Relaxed structures from a DFT study of In on Si's site at the Si core of the basal 30° Shockley partial in SiC (P63mc)

They can include metastable forms and reference structures, such as a clean host or a free molecule. Learned potentials proposed many of the starting structures, and made any amorphous part.

The defect in the dipole's cell (C448InSi447, charge -1), relaxed in r2SCAN:
896
Lattice="19.1785 -20.1684 -0.681 18.2296 20.1684 0.7312 0 0 12.3107" pbc="T T T"
Si 11.868 0.265 0.046
Si 20.809 -2.2 0.131
C 15.393 -0.33 0.086
C 17.272 -17.956 0.196
Si 20.835 -17.333 0.197
C 20.891 -5.354 0.238
Si 19.102 -4.728 0.226
C 19.043 -2.834 0.156
C 24.384 -2.798 0.194
Si 15.489 -2.219 0.192
Si 26.162 -2.148 0.171
C 15.554 -15.431 0.29
C 20.888 -15.443 0.25
Si 19.113 -14.809 0.262
C 19.141 -12.913 0.292
C 24.501 -12.929 0.312
Si 15.585 -12.286 0.327
Si 20.925 -12.29 0.291
C 15.593 -10.401 0.326
C 20.931 -10.399 0.3
Si 17.369 -9.771 0.301
Si 22.713 -9.764 0.32
C 17.36 -7.878 0.282
C 22.703 -7.863 0.311
Si 15.582 -7.26 0.298
Si 20.917 -7.244 0.28
C 15.56 -5.374 0.27
Si 13.781 -4.755 0.311
Si 24.464 -4.695 0.273
C 13.739 -2.862 0.275
Si 10.249 -2.318 0.337
C 13.807 -12.896 0.368
C 10.257 -10.387 0.43
C 26.287 -10.407 0.38
Si 12.037 -9.772 0.378
Si 28.071 -9.767 0.445
C 12.033 -7.89 0.357
Si 10.253 -7.284 0.418
Si 26.279 -7.216 0.387
C 10.249 -5.412 0.422
C 26.266 -5.317 0.353
C 28.064 -7.858 0.47
Si 8.479 -4.784 0.496
C 8.487 -2.906 0.536
C 31.688 -5.368 0.597
Si 29.915 -4.694 0.566
Si 8.667 0.248 0.592
C 3.224 -2.845 0.667
Si 5 -2.222 0.651
Si 31.783 -2.2 0.729
C 5.075 -0.328 0.749
C 30.068 -2.865 0.788
Si 3.326 0.312 0.779
Si 35.422 0.32 0.842
C 31.891 -0.291 0.855
Si 30.159 0.392 0.931
C 3.426 2.202 0.874
Si 7.05 2.787 0.938
C 8.848 2.114 0.989
Si 33.739 2.845 0.968
C 7.09 4.683 0.995
Si 5.303 5.337 0.964
Si 7.112 7.86 1.038
C 30.218 2.286 1.054
Si 10.698 5.296 1.121
Si 32.019 5.382 1.076
C 10.69 7.209 1.122
Si 28.483 2.987 1.159
C 28.492 4.844 1.173
Si 26.709 5.427 1.245
C 26.708 7.304 1.235
Si 12.473 7.853 1.204
Si 28.488 7.908 1.177
C 12.466 9.751 1.214
Si 24.927 10.4 1.23
C 24.93 12.282 1.225
Si 12.477 12.918 1.245
C 24.995 2.257 1.321
C 12.497 4.682 1.258
C 23.18 4.755 1.324
Si 16.078 5.349 1.327
Si 21.404 5.373 1.344
C 16.053 7.244 1.283
C 21.383 7.265 1.31
Si 17.828 7.875 1.304
Si 23.153 7.898 1.286
C 17.82 9.763 1.293
C 23.15 9.778 1.268
Si 14.251 10.387 1.261
Si 19.598 10.398 1.293
C 14.259 12.283 1.281
C 19.607 12.291 1.301
Si 17.83 12.914 1.309
Si 23.159 12.909 1.271
C 17.858 14.803 1.341
C 23.176 14.792 1.302
Si 16.084 15.438 1.34
Si 21.412 15.431 1.338
Si 25.077 0.352 1.434
C 14.34 2.189 1.422
C 19.704 2.216 1.428
Si 12.524 2.786 1.353
Si 17.918 2.837 1.427
Si 23.223 2.865 1.374
C 17.865 4.725 1.359
C 16.141 17.334 1.404
Si 17.926 17.963 1.419
C 23.338 -0.294 1.526
Si 19.805 0.32 1.534
C 18.007 19.859 1.499
C 18.056 -0.321 1.573
Si 14.451 0.299 1.599
C 19.933 -17.959 1.723
Si 18.167 -17.329 1.743
C 16.389 -2.846 1.731
C 21.71 -2.822 1.697
Si 18.145 -2.21 1.684
Si 23.48 -2.18 1.691
C 12.662 -0.351 1.694
C 18.217 -15.438 1.796
Si 16.447 -14.804 1.828
Si 21.792 -14.816 1.798
C 21.818 -12.918 1.827
Si 18.252 -12.29 1.835
Si 23.606 -12.295 1.848
C 18.259 -10.401 1.839
Si 20.038 -9.768 1.836
C 14.694 -7.879 1.846
C 20.028 -7.873 1.82
Si 18.246 -7.252 1.814
C 18.221 -5.364 1.777
C 23.572 -5.338 1.814
Si 16.439 -4.738 1.791
Si 21.776 -4.718 1.772
C 27.211 -2.727 1.794
Si 12.827 -2.234 1.807
C 16.472 -12.91 1.857
Si 12.925 -12.271 1.919
C 12.928 -10.393 1.909
C 23.608 -10.4 1.865
Si 14.703 -9.769 1.868
Si 25.392 -9.763 1.91
C 25.382 -7.856 1.915
Si 12.913 -7.265 1.883
Si 23.595 -7.232 1.855
C 12.893 -5.378 1.867
Si 11.113 -4.757 1.944
Si 27.192 -4.658 1.888
Si 9.364 -9.773 1.977
C 9.362 -7.897 1.963
Si 7.59 -7.276 2.023
Si 28.962 -7.227 2.03
C 7.599 -5.4 2.046
C 11.066 -2.831 1.951
C 28.97 -5.334 2.052
Si 5.84 -4.75 2.106
Si 7.666 -2.259 2.118
Si 32.59 -4.718 2.16
C 5.878 -2.856 2.164
Si 2.351 -2.209 2.217
Si 29.085 -2.163 2.168
C 7.828 -0.367 2.196
C 32.68 -2.824 2.256
Si 34.453 -2.201 2.282
C 2.423 -0.314 2.295
Si 0.669 0.318 2.319
Si 6.026 0.287 2.278
C 34.532 -0.303 2.375
Si 32.768 0.331 2.412
Si 27.636 0.556 2.357
C 6.126 2.174 2.445
Si 4.344 2.819 2.43
C 29.279 -0.28 2.464
C 32.852 2.226 2.507
C 4.395 4.712 2.487
Si 9.781 2.727 2.619
Si 31.101 2.881 2.583
C 9.791 4.644 2.624
C 31.132 4.768 2.627
Si 8.001 5.309 2.558
C 8.008 7.219 2.582
Si 9.793 7.849 2.65
C 27.62 2.379 2.721
Si 29.373 5.426 2.704
C 29.378 7.304 2.709
C 9.787 9.752 2.675
Si 11.569 10.392 2.743
Si 25.853 2.92 2.831
C 25.827 4.796 2.802
Si 13.395 5.329 2.799
Si 24.055 5.398 2.847
C 13.376 7.229 2.759
C 24.043 7.284 2.823
Si 15.155 7.865 2.81
Si 20.494 7.884 2.847
Si 25.818 7.905 2.78
C 15.146 9.756 2.807
C 20.487 9.77 2.831
C 25.815 9.78 2.761
Si 16.927 10.393 2.829
Si 22.263 10.403 2.811
C 11.57 12.296 2.77
C 16.936 12.289 2.843
C 22.27 12.291 2.813
Si 15.155 12.914 2.83
Si 20.497 12.914 2.84
C 11.607 2.135 2.896
C 22.353 2.232 2.933
Si 15.239 2.824 2.95
C 15.191 4.712 2.867
C 20.526 4.736 2.895
Si 18.745 5.36 2.89
C 18.721 7.254 2.85
C 15.187 14.804 2.864
C 20.521 14.801 2.871
Si 18.752 15.435 2.889
C 18.802 17.33 2.948
C 26.052 -0.247 2.989
Si 22.445 0.336 3.045
C 17.036 2.206 2.975
Si 20.576 2.847 2.953
C 15.401 -0.334 3.13
C 20.695 -0.31 3.092
Si 17.148 0.311 3.087
C 19.04 -2.834 3.238
Si 20.805 -2.199 3.212
C 17.275 -17.955 3.275
Si 20.837 -17.334 3.273
C 20.889 -15.443 3.327
Si 19.114 -14.809 3.339
C 15.56 -5.375 3.345
C 20.889 -5.355 3.317
Si 19.1 -4.729 3.305
Si 24.476 -4.691 3.346
C 13.739 -2.866 3.332
C 24.442 -2.788 3.253
Si 15.488 -2.222 3.257
Si 26.24 -2.123 3.261
Si 11.791 0.255 3.295
C 15.556 -15.43 3.369
C 13.809 -12.896 3.447
C 19.141 -12.913 3.369
C 24.499 -12.926 3.389
Si 15.587 -12.285 3.404
Si 20.925 -12.291 3.368
C 15.593 -10.401 3.401
C 20.93 -10.4 3.377
Si 17.369 -9.771 3.378
Si 22.712 -9.765 3.397
C 12.033 -7.89 3.434
C 17.36 -7.879 3.358
C 22.701 -7.866 3.389
Si 15.582 -7.26 3.375
Si 20.915 -7.245 3.358
C 26.278 -5.303 3.423
Si 13.781 -4.757 3.383
C 10.256 -10.386 3.508
C 26.287 -10.409 3.457
Si 12.036 -9.772 3.454
Si 28.069 -9.771 3.524
C 28.063 -7.864 3.55
Si 10.253 -7.286 3.487
Si 26.283 -7.213 3.461
C 10.248 -5.415 3.492
Si 8.476 -4.79 3.585
Si 29.891 -4.694 3.622
C 8.475 -2.917 3.647
Si 10.229 -2.316 3.598
C 31.674 -5.349 3.673
C 3.225 -2.844 3.738
C 29.941 -2.798 3.724
Si 5.002 -2.222 3.72
Si 31.758 -2.188 3.784
C 5.085 -0.327 3.793
Si 3.331 0.311 3.836
Si 8.594 0.262 3.841
C 31.865 -0.29 3.943
Si 35.428 0.322 3.922
C 3.429 2.201 3.949
Si 30.104 0.357 4.015
Si 7.036 2.802 4.023
Si 33.743 2.847 4.047
Si 5.299 5.342 4.042
C 8.813 2.138 4.085
C 30.209 2.249 4.121
C 7.082 4.693 4.074
Si 7.111 7.858 4.115
C 10.218 -0.507 4.16
Si 28.477 2.931 4.242
Si 10.7 5.296 4.195
Si 32.022 5.383 4.156
C 10.691 7.209 4.197
C 12.503 4.687 4.329
C 28.488 4.809 4.253
Si 26.713 5.416 4.324
C 26.71 7.298 4.313
Si 12.473 7.852 4.281
Si 28.488 7.909 4.256
C 12.466 9.75 4.292
C 23.15 9.777 4.345
Si 14.249 10.39 4.338
Si 24.927 10.401 4.307
C 24.93 12.283 4.301
Si 12.471 12.926 4.323
Si 23.16 12.909 4.347
C 24.997 2.261 4.394
Si 12.537 2.796 4.425
Si 23.225 2.865 4.449
C 17.863 4.724 4.437
C 23.182 4.755 4.401
Si 16.076 5.348 4.406
Si 21.405 5.373 4.421
C 16.052 7.243 4.361
C 21.384 7.265 4.388
Si 17.828 7.875 4.382
Si 23.154 7.897 4.363
C 17.819 9.764 4.37
Si 19.598 10.398 4.371
C 14.254 12.29 4.359
C 19.606 12.291 4.379
Si 17.83 12.914 4.387
C 17.86 14.803 4.419
C 23.177 14.792 4.375
Si 16.087 15.438 4.418
Si 21.413 15.431 4.413
Si 25.114 0.365 4.497
C 14.356 2.191 4.494
C 19.701 2.216 4.507
Si 17.914 2.835 4.505
C 16.155 17.333 4.488
Si 17.934 17.963 4.501
C 23.359 -0.289 4.585
Si 19.794 0.32 4.612
C 18.01 19.859 4.579
C 18.037 -0.32 4.654
Si 14.536 0.297 4.662
C 19.938 -17.96 4.8
Si 18.17 -17.329 4.821
Si 21.78 -4.718 4.845
C 16.376 -2.842 4.809
C 21.726 -2.821 4.764
Si 18.135 -2.209 4.761
Si 23.503 -2.176 4.754
C 12.846 -0.367 4.75
C 18.219 -15.439 4.874
Si 16.449 -14.804 4.906
Si 21.789 -14.812 4.876
C 16.472 -12.909 4.935
C 21.817 -12.915 4.906
Si 18.252 -12.289 4.913
Si 23.605 -12.296 4.927
C 18.258 -10.401 4.917
C 23.608 -10.4 4.943
Si 14.707 -9.775 4.945
Si 20.037 -9.769 4.913
C 14.704 -7.891 4.924
C 20.025 -7.874 4.898
Si 18.244 -7.253 4.891
Si 23.595 -7.233 4.929
C 12.927 -5.417 4.944
C 18.216 -5.364 4.855
C 23.576 -5.338 4.884
Si 16.433 -4.737 4.869
C 27.193 -2.732 4.884
Si 12.872 -2.261 4.881
Si 12.925 -12.27 4.995
C 12.928 -10.392 4.986
Si 25.392 -9.763 4.985
C 9.365 -7.889 5.042
C 25.383 -7.853 4.988
Si 12.93 -7.285 4.961
Si 11.153 -4.837 5.018
Si 27.186 -4.66 4.97
C 11.166 -3.008 5.02
Si 9.366 -9.769 5.055
Si 7.589 -7.277 5.103
Si 28.962 -7.228 5.106
C 7.591 -5.405 5.126
C 28.97 -5.328 5.122
Si 5.83 -4.756 5.184
Si 32.585 -4.722 5.237
C 5.846 -2.87 5.244
Si 7.603 -2.251 5.2
Si 29.025 -2.146 5.223
C 32.65 -2.828 5.31
Si 2.362 -2.209 5.296
Si 34.443 -2.202 5.348
C 7.616 -0.358 5.296
C 2.443 -0.313 5.372
C 34.533 -0.305 5.447
Si 0.679 0.318 5.397
Si 5.93 0.303 5.369
C 29.163 -0.257 5.527
Si 32.775 0.329 5.48
C 6.102 2.188 5.525
Si 4.334 2.831 5.51
C 32.852 2.223 5.581
C 4.388 4.719 5.565
Si 8.003 5.309 5.635
Si 9.8 2.74 5.686
Si 31.098 2.865 5.651
C 9.797 4.651 5.701
C 31.13 4.757 5.699
C 8.008 7.218 5.66
Si 9.793 7.847 5.728
C 27.591 2.373 5.791
Si 29.374 5.422 5.772
C 13.374 7.227 5.837
C 29.379 7.301 5.783
C 9.788 9.749 5.753
C 25.816 9.781 5.838
Si 11.569 10.392 5.82
C 11.569 12.298 5.847
C 10.244 -0.515 5.899
Si 25.838 2.926 5.905
C 15.189 4.711 5.948
C 25.822 4.799 5.882
Si 13.393 5.325 5.879
Si 24.052 5.4 5.925
C 18.722 7.254 5.928
C 24.042 7.285 5.9
Si 15.154 7.865 5.888
Si 20.495 7.884 5.924
Si 25.819 7.904 5.857
C 15.145 9.757 5.883
C 20.488 9.77 5.908
Si 16.926 10.393 5.907
Si 22.263 10.402 5.888
C 16.934 12.289 5.92
C 22.271 12.292 5.89
Si 15.153 12.916 5.908
Si 20.498 12.915 5.918
C 15.184 14.806 5.94
C 20.524 14.801 5.949
C 25.945 -0.287 6.046
C 11.638 2.153 5.955
C 22.357 2.23 6.008
Si 15.235 2.823 6.03
Si 20.578 2.846 6.03
C 20.528 4.736 5.971
Si 18.747 5.36 5.967
Si 18.756 15.436 5.967
C 18.812 17.33 6.026
Si 22.454 0.334 6.111
C 17.033 2.206 6.057
C 15.393 -0.33 6.242
C 20.701 -0.311 6.162
Si 11.868 0.265 6.201
Si 17.143 0.311 6.185
Si 27.59 0.551 6.152
C 19.041 -2.834 6.308
C 24.421 -2.803 6.33
Si 15.488 -2.219 6.347
Si 20.806 -2.201 6.28
Si 26.207 -2.145 6.344
C 17.274 -17.955 6.351
Si 20.836 -17.333 6.353
C 15.555 -15.431 6.445
C 20.888 -15.443 6.406
Si 19.114 -14.809 6.418
C 19.141 -12.913 6.447
Si 20.925 -12.291 6.446
C 17.36 -7.878 6.438
Si 20.915 -7.246 6.433
C 15.559 -5.375 6.426
C 20.889 -5.356 6.39
Si 19.1 -4.729 6.38
Si 24.468 -4.7 6.423
C 13.739 -2.862 6.431
C 13.808 -12.896 6.522
C 24.501 -12.93 6.467
Si 15.586 -12.285 6.482
C 15.593 -10.401 6.481
C 20.93 -10.4 6.455
C 26.286 -10.411 6.533
Si 12.036 -9.772 6.533
Si 17.369 -9.771 6.457
Si 22.712 -9.766 6.474
C 12.033 -7.89 6.512
C 22.7 -7.866 6.464
Si 15.581 -7.26 6.453
Si 26.281 -7.217 6.537
C 26.273 -5.308 6.499
Si 13.78 -4.755 6.466
Si 10.249 -2.318 6.493
C 10.257 -10.388 6.585
Si 28.069 -9.773 6.6
C 28.062 -7.868 6.623
Si 10.253 -7.284 6.574
C 10.249 -5.412 6.577
Si 8.479 -4.784 6.652
Si 29.891 -4.7 6.69
C 8.487 -2.906 6.691
C 29.938 -2.803 6.73
Si 8.667 0.248 6.748
C 31.675 -5.352 6.751
C 3.225 -2.845 6.824
Si 5.001 -2.222 6.807
Si 31.758 -2.198 6.849
C 5.076 -0.328 6.905
Si 3.327 0.312 6.934
C 31.881 -0.298 7.001
Si 35.424 0.321 6.998
C 3.427 2.202 7.03
Si 30.141 0.341 7.084
C 8.848 2.114 7.144
Si 7.05 2.787 7.093
Si 33.742 2.846 7.123
Si 5.303 5.336 7.119
C 30.205 2.246 7.19
C 7.09 4.683 7.15
Si 32.021 5.382 7.228
Si 7.111 7.857 7.192
Si 28.481 2.967 7.311
C 28.492 4.828 7.327
Si 10.698 5.296 7.276
C 10.69 7.209 7.277
Si 28.488 7.907 7.332
C 12.497 4.682 7.413
Si 26.711 5.419 7.401
C 16.053 7.244 7.438
C 26.709 7.299 7.39
Si 12.473 7.852 7.359
Si 23.154 7.896 7.441
C 12.466 9.75 7.368
C 17.82 9.764 7.447
C 23.15 9.776 7.423
Si 14.249 10.389 7.416
Si 19.598 10.398 7.448
Si 24.927 10.4 7.385
C 14.255 12.289 7.437
C 24.93 12.281 7.38
Si 12.471 12.924 7.402
Si 23.16 12.908 7.426
C 24.996 2.251 7.475
Si 12.524 2.786 7.509
Si 23.223 2.862 7.529
C 17.865 4.725 7.514
C 23.182 4.753 7.479
Si 16.078 5.349 7.482
Si 21.405 5.371 7.499
C 21.384 7.264 7.466
Si 17.828 7.875 7.459
C 19.607 12.291 7.455
Si 17.83 12.914 7.464
C 17.859 14.803 7.495
C 23.177 14.791 7.457
Si 16.087 15.438 7.495
Si 21.413 15.431 7.494
Si 25.069 0.346 7.592
C 14.34 2.189 7.577
C 19.704 2.215 7.583
Si 17.918 2.836 7.582
C 16.152 17.333 7.554
Si 17.932 17.963 7.573
C 18.055 -0.322 7.728
C 23.332 -0.299 7.675
Si 19.805 0.32 7.688
C 18.008 19.859 7.654
C 21.706 -2.826 7.836
Si 18.145 -2.21 7.838
Si 23.475 -2.188 7.827
C 12.662 -0.351 7.849
Si 14.451 0.298 7.755
C 19.933 -17.959 7.878
Si 18.167 -17.329 7.899
C 18.221 -5.365 7.932
Si 16.439 -4.739 7.946
Si 21.774 -4.721 7.921
C 16.388 -2.846 7.886
C 18.217 -15.439 7.952
Si 16.447 -14.804 7.983
Si 21.792 -14.816 7.954
C 16.472 -12.91 8.012
C 21.818 -12.918 7.983
Si 18.252 -12.29 7.991
Si 23.605 -12.296 8.004
C 18.259 -10.401 7.994
C 23.606 -10.402 8.02
Si 14.702 -9.769 8.023
Si 20.038 -9.768 7.991
C 14.694 -7.879 8.002
C 20.028 -7.873 7.975
Si 12.913 -7.265 8.039
Si 18.246 -7.252 7.969
Si 23.593 -7.236 8.006
C 12.893 -5.378 8.022
C 23.569 -5.344 7.96
Si 27.186 -4.667 8.047
C 27.195 -2.733 7.957
Si 12.827 -2.234 7.962
Si 12.925 -12.272 8.072
C 12.928 -10.393 8.063
Si 9.364 -9.773 8.132
Si 25.391 -9.767 8.061
C 9.362 -7.897 8.118
C 25.38 -7.863 8.061
Si 11.113 -4.757 8.099
C 11.066 -2.831 8.106
Si 7.59 -7.276 8.178
Si 28.961 -7.234 8.178
C 7.599 -5.4 8.201
C 28.968 -5.344 8.186
Si 5.84 -4.75 8.262
Si 32.589 -4.724 8.316
C 5.879 -2.856 8.32
Si 7.666 -2.259 8.273
Si 29.071 -2.179 8.277
C 32.672 -2.828 8.372
Si 2.351 -2.209 8.373
Si 34.448 -2.203 8.418
C 7.828 -0.368 8.351
Si 6.026 0.287 8.433
C 2.423 -0.314 8.451
C 34.527 -0.305 8.525
Si 0.669 0.318 8.475
Si 27.633 0.535 8.516
C 29.274 -0.298 8.632
Si 32.761 0.326 8.567
C 6.126 2.174 8.6
Si 4.344 2.819 8.586
C 4.395 4.711 8.643
C 32.849 2.223 8.656
Si 31.099 2.878 8.724
Si 8.001 5.308 8.713
C 8.008 7.218 8.737
Si 9.781 2.727 8.774
C 9.791 4.644 8.78
C 31.132 4.767 8.77
Si 9.792 7.848 8.806
C 9.787 9.75 8.831
C 27.619 2.362 8.874
Si 29.372 5.423 8.855
C 13.376 7.229 8.914
C 29.378 7.302 8.862
Si 25.818 7.904 8.935
C 25.815 9.779 8.916
Si 11.57 10.39 8.898
C 11.57 12.293 8.924
Si 25.852 2.914 8.987
C 15.191 4.712 9.022
C 20.526 4.736 9.049
C 25.828 4.791 8.958
Si 13.395 5.329 8.954
Si 18.746 5.36 9.045
Si 24.055 5.396 9.003
C 18.721 7.254 9.005
C 24.043 7.283 8.978
Si 15.155 7.864 8.965
Si 20.494 7.884 9.002
C 15.146 9.755 8.96
C 20.487 9.77 8.986
Si 16.927 10.393 8.984
Si 22.263 10.403 8.966
C 16.936 12.288 8.997
C 22.27 12.291 8.967
Si 15.156 12.913 8.986
Si 20.497 12.914 8.995
C 15.187 14.803 9.016
C 20.521 14.801 9.026
Si 18.752 15.435 9.044
C 26.038 -0.26 9.14
C 11.607 2.135 9.051
C 17.037 2.205 9.13
C 22.354 2.229 9.087
Si 15.239 2.824 9.105
Si 20.577 2.846 9.108
C 18.802 17.329 9.104
C 20.694 -0.312 9.245
Si 17.149 0.31 9.243
Si 22.444 0.332 9.2
C 15.402 -0.334 9.286
C 17.272 -17.956 9.429
Si 20.836 -17.334 9.429
C 19.041 -2.834 9.391
C 24.39 -2.797 9.381
Si 15.489 -2.222 9.412
Si 20.805 -2.201 9.362
Si 26.175 -2.15 9.408
Si 11.791 0.255 9.45
C 15.555 -15.431 9.522
C 20.889 -15.443 9.483
Si 19.114 -14.81 9.495
C 19.141 -12.914 9.525
C 24.499 -12.926 9.545
Si 20.925 -12.291 9.523
C 20.93 -10.4 9.533
Si 17.369 -9.771 9.534
C 17.361 -7.878 9.514
C 22.702 -7.866 9.544
Si 15.582 -7.26 9.53
Si 20.916 -7.245 9.512
C 15.561 -5.375 9.5
C 20.89 -5.355 9.47
Si 13.782 -4.757 9.539
Si 19.101 -4.729 9.46
Si 24.465 -4.697 9.493
C 13.74 -2.866 9.487
C 13.808 -12.896 9.6
Si 15.586 -12.286 9.559
C 15.593 -10.401 9.556
C 26.286 -10.408 9.612
Si 12.037 -9.772 9.609
Si 22.713 -9.766 9.552
C 12.033 -7.89 9.589
Si 10.253 -7.286 9.642
Si 26.278 -7.226 9.608
C 10.248 -5.415 9.648
C 26.263 -5.333 9.56
C 10.256 -10.385 9.663
Si 28.071 -9.769 9.68
C 28.064 -7.862 9.703
Si 8.477 -4.79 9.741
Si 29.911 -4.724 9.745
C 30.041 -2.895 9.665
C 31.691 -5.378 9.827
C 8.475 -2.917 9.802
Si 10.229 -2.316 9.753
C 3.224 -2.845 9.895
Si 5.001 -2.222 9.876
Si 31.754 -2.205 9.907
C 5.085 -0.327 9.948
Si 3.33 0.311 9.991
Si 8.594 0.262 9.997
C 31.86 -0.296 10.095
Si 35.423 0.32 10.076
C 3.429 2.201 10.105
Si 30.109 0.39 10.181
C 8.813 2.138 10.241
Si 7.036 2.802 10.178
Si 33.739 2.845 10.2
C 7.082 4.693 10.23
Si 5.299 5.342 10.198
C 10.218 -0.507 10.315
C 30.219 2.28 10.258
Si 32.02 5.381 10.306
Si 7.111 7.859 10.271
Si 28.476 2.934 10.397
C 28.486 4.813 10.405
Si 10.7 5.296 10.351
C 10.691 7.209 10.353
Si 12.473 7.852 10.437
Si 28.487 7.91 10.409
C 12.466 9.75 10.447
C 12.503 4.687 10.484
Si 26.712 5.419 10.478
C 16.053 7.243 10.516
C 21.383 7.265 10.543
C 26.709 7.3 10.467
Si 17.828 7.875 10.537
Si 23.153 7.898 10.518
C 17.819 9.763 10.525
C 23.15 9.778 10.499
Si 14.252 10.385 10.494
Si 19.598 10.398 10.526
Si 24.927 10.401 10.462
C 14.261 12.28 10.514
C 19.607 12.291 10.534
C 24.93 12.283 10.456
Si 12.48 12.913 10.48
Si 17.83 12.914 10.542
Si 23.16 12.909 10.502
C 23.177 14.792 10.53
C 14.357 2.191 10.649
C 24.996 2.264 10.551
Si 12.537 2.796 10.58
Si 23.225 2.865 10.604
C 17.864 4.724 10.592
C 23.18 4.755 10.556
Si 16.076 5.347 10.56
Si 21.404 5.373 10.575
C 17.858 14.803 10.574
Si 16.085 15.437 10.573
Si 21.412 15.431 10.569
C 16.143 17.332 10.635
C 23.358 -0.29 10.74
Si 25.114 0.366 10.654
C 19.702 2.215 10.662
Si 17.915 2.834 10.66
Si 17.926 17.962 10.653
C 18.007 19.859 10.733
C 18.038 -0.32 10.809
Si 14.536 0.297 10.817
Si 19.796 0.319 10.768
C 21.716 -2.821 10.92
Si 18.139 -2.209 10.917
Si 23.489 -2.18 10.906
C 12.847 -0.366 10.906
C 19.936 -17.96 10.955
Si 18.167 -17.33 10.976
C 18.217 -15.439 11.029
Si 21.789 -14.812 11.032
Si 18.245 -7.252 11.047
C 18.218 -5.364 11.011
C 23.575 -5.337 11.04
Si 16.434 -4.737 11.025
Si 21.779 -4.717 11.001
C 16.378 -2.842 10.965
C 26.946 -2.82 10.985
Si 12.873 -2.261 11.036
Si 16.446 -14.805 11.061
C 16.471 -12.91 11.09
C 21.817 -12.915 11.061
Si 12.925 -12.27 11.149
Si 18.251 -12.289 11.069
Si 23.605 -12.295 11.082
C 12.929 -10.392 11.141
C 18.259 -10.401 11.072
C 23.608 -10.4 11.099
Si 14.707 -9.775 11.101
Si 20.038 -9.768 11.069
Si 25.392 -9.763 11.142
C 14.705 -7.891 11.079
C 20.027 -7.872 11.054
C 25.383 -7.855 11.144
Si 12.93 -7.285 11.116
Si 23.596 -7.232 11.085
C 12.927 -5.417 11.099
Si 27.141 -4.675 11.111
Si 9.366 -9.769 11.21
C 9.365 -7.889 11.197
Si 11.154 -4.837 11.173
C 11.167 -3.008 11.176
Si 7.588 -7.277 11.258
Si 28.963 -7.21 11.262
C 7.591 -5.405 11.281
C 28.969 -5.303 11.274
Si 5.83 -4.756 11.34
Si 32.584 -4.729 11.391
C 5.845 -2.87 11.399
Si 7.603 -2.251 11.355
In 28.971 -2.14 11.375
C 32.641 -2.831 11.462
Si 2.357 -2.209 11.45
Si 34.432 -2.205 11.5
C 7.616 -0.358 11.451
C 2.441 -0.313 11.527
Si 5.929 0.303 11.524
C 34.531 -0.307 11.601
Si 0.676 0.317 11.551
Si 32.772 0.325 11.636
C 29.197 -0.035 11.721
C 6.102 2.188 11.68
C 32.85 2.223 11.735
Si 4.334 2.831 11.666
C 4.388 4.719 11.721
Si 9.8 2.74 11.842
Si 31.099 2.878 11.804
Si 8.003 5.309 11.79
C 8.008 7.219 11.815
C 9.797 4.651 11.856
C 31.131 4.767 11.852
Si 29.373 5.427 11.925
C 29.378 7.304 11.937
Si 9.793 7.848 11.883
C 9.787 9.75 11.909
C 27.577 2.417 11.954
C 25.814 4.814 12.037
Si 13.393 5.325 12.035
C 13.375 7.226 11.993
Si 15.155 7.863 12.043
Si 25.817 7.907 12.012
C 15.146 9.753 12.039
C 25.816 9.782 11.993
Si 11.568 10.393 11.976
Si 22.263 10.403 12.044
C 11.569 12.296 12.003
C 22.271 12.292 12.045
C 10.244 -0.515 12.055
C 11.638 2.154 12.11
Si 25.83 2.945 12.062
C 15.189 4.712 12.103
C 20.528 4.736 12.127
Si 18.746 5.36 12.123
Si 24.047 5.407 12.08
C 18.722 7.254 12.083
C 24.039 7.29 12.056
Si 20.494 7.884 12.08
C 20.487 9.77 12.063
Si 16.927 10.392 12.062
C 16.936 12.288 12.076
Si 15.156 12.913 12.063
Si 20.497 12.915 12.073
C 15.186 14.803 12.096
C 20.522 14.802 12.104
Si 18.753 15.436 12.122
C 25.954 -0.276 12.199
C 17.034 2.206 12.212
C 22.358 2.23 12.164
Si 15.235 2.823 12.185
Si 20.579 2.846 12.185
C 18.805 17.33 12.181
C 20.703 -0.311 12.32
Si 17.144 0.311 12.341
Si 22.457 0.334 12.268
Si 27.591 0.601 12.317
